Relaxed crystal structures

HfNBr (P4/nmm), relaxed in r2SCAN+D4:
{"group": "P4/nmm", "origin": 2, "cell": {"a": 3.679, "c": 8.571}, "sites": [["Hf", "2c", 0.25, 0.25, 0.1162], ["N", "2a", 0.75, 0.25, 0], ["Br", "2c", 0.25, 0.25, 0.6757]]}

HfNBr (R-3m), relaxed in r2SCAN+D4:
{"group": "R-3m", "cell": {"a": 3.607, "c": 29.667}, "sites": [["Hf", "6c", 0, 0, 0.1232], ["N", "6c", 0, 0, 0.1957], ["Br", "6c", 0, 0, 0.39]]}

WSeBr (F-43m), relaxed in r2SCAN+D4:
{"group": "F-43m", "cell": {"a": 10.186}, "sites": [["W", "16e", 0.4031, 0.4031, 0.4031], ["Se", "16e", 0.6381, 0.6381, 0.6381], ["Br", "16e", 0.1309, 0.1309, 0.1309]]}

IrSeBr (C2/m), relaxed in r2SCAN+D4:
{"group": "C2/m", "cell": {"a": 13.454, "b": 3.626, "c": 6.581, "beta": 120.93}, "sites": [["Ir", "4i", 0.2477, 0, 0.2597], ["Se", "4i", 0.3578, 0, 0.6903], ["Br", "4i", 0.1268, 0, 0.7966]]}

IrSeBr (P63mc), relaxed in r2SCAN+D4:
{"group": "P6_3mc", "cell": {"a": 3.626, "c": 12.114}, "sites": [["Ir", "2b", "1/3", "2/3", 0], ["Se", "2a", 0, 0, 0.1022], ["Br", "2b", "1/3", "2/3", 0.3689]]}

IrTeBr (P63mc), relaxed in r2SCAN+D4:
{"group": "P6_3mc", "cell": {"a": 3.794, "c": 12.523}, "sites": [["Ir", "2b", "1/3", "2/3", 0], ["Te", "2a", 0, 0, 0.1081], ["Br", "2b", "1/3", "2/3", 0.3771]]}

IrTeBr (P63mc), relaxed in r2SCAN+D4:
{"group": "P6_3mc", "cell": {"a": 3.793, "c": 12.377}, "sites": [["Ir", "2b", "1/3", "2/3", 0], ["Te", "2b", "1/3", "2/3", 0.6093], ["Br", "2a", 0, 0, 0.3751]]}
